Relaxed point defects in Ta2Al4C5 (R-3m)

Each is one defect in a periodic cell, named by the atoms that it adds and removes. Nearby atoms may have rearranged, and its site needn't be the most stable one. Unless it was free, the lattice is the bulk crystal's, which may come from another functional.

One interstitial C atom (Al28C36Ta14), relaxed in r2SCAN with the lattice free:
78
Lattice="-8.1789 -2.8333 0 14.722 -2.8333 0 24.5367 -4.7221 13.503" pbc="T T T"
C 6.552 -5.651 0.018
C -4.894 -2.815 0.02
C -1.637 -2.834 0.02
C 4.93 -2.833 0.018
C 8.181 -2.837 0.018
C 11.473 -2.838 0.02
Ta -3.241 -3.774 1.195
Ta 0.017 -3.766 1.189
Ta 3.274 -3.773 1.189
Ta 6.555 -3.774 1.183
Ta 9.816 -3.79 1.195
Ta 13.089 -3.756 1.195
Ta 1.651 -0.949 1.189
C 1.639 -4.709 2.607
C 4.923 -4.714 2.608
C 8.185 -4.717 2.608
C 14.745 -4.716 2.607
C 3.279 -1.896 2.607
C 6.556 -1.89 2.608
C 11.462 -4.718 2.679
Al 6.555 -5.661 3.478
Al 9.784 -5.693 3.46
Al 13.145 -5.683 3.46
Al 16.369 -5.662 3.489
Al 4.92 -2.83 3.478
Al 8.189 -2.829 3.478
Al 11.456 -2.778 3.46
C 6.557 -5.657 5.423
C 9.791 -5.689 5.411
C 13.139 -5.68 5.411
C 16.369 -5.662 5.435
C 19.644 -5.667 5.423
Al 11.462 -4.718 5.439
C 8.185 -2.829 5.423
C 11.457 -2.785 5.411
Al 16.332 -7.538 5.721
Al 18.012 -4.757 5.721
Al 4.947 -4.709 5.711
Al 8.169 -4.698 5.711
Al 14.764 -4.693 5.721
Al 21.27 -4.747 5.711
C 11.462 -4.718 7.395
Al 9.678 -5.75 7.523
Al 13.248 -5.747 7.523
Al 26.182 -5.49 7.523
Al 6.559 -5.655 7.651
Al 16.369 -5.662 7.661
Al 19.645 -5.67 7.651
Al 22.903 -5.662 7.651
C 19.648 -7.562 8.026
C 22.918 -7.54 8.026
C 14.733 -4.704 8.022
C 18.017 -4.724 8.022
C 21.264 -4.719 8.026
C 24.537 -4.725 8.022
C 11.462 -4.718 8.63
Al 16.373 -7.557 9.986
Al 19.636 -7.557 9.989
Al 22.92 -7.552 9.989
Al 14.727 -4.719 9.986
Al 18.008 -4.712 9.986
Al 21.274 -4.711 9.989
Al 26.184 -7.551 10.481
C 21.276 -8.496 10.896
C 24.501 -8.525 10.949
C 27.869 -8.522 10.949
C 16.369 -5.662 10.888
C 19.641 -5.662 10.896
C 22.913 -5.663 10.896
C 26.183 -5.607 10.949
Ta 29.45 -9.43 12.314
Ta 18 -6.617 12.314
Ta 21.277 -6.607 12.325
Ta 31.103 -6.606 12.314
Ta 34.368 -6.685 12.378
Ta 24.478 -6.572 12.378
Ta 27.885 -6.563 12.378
C 26.184 -7.551 13.498
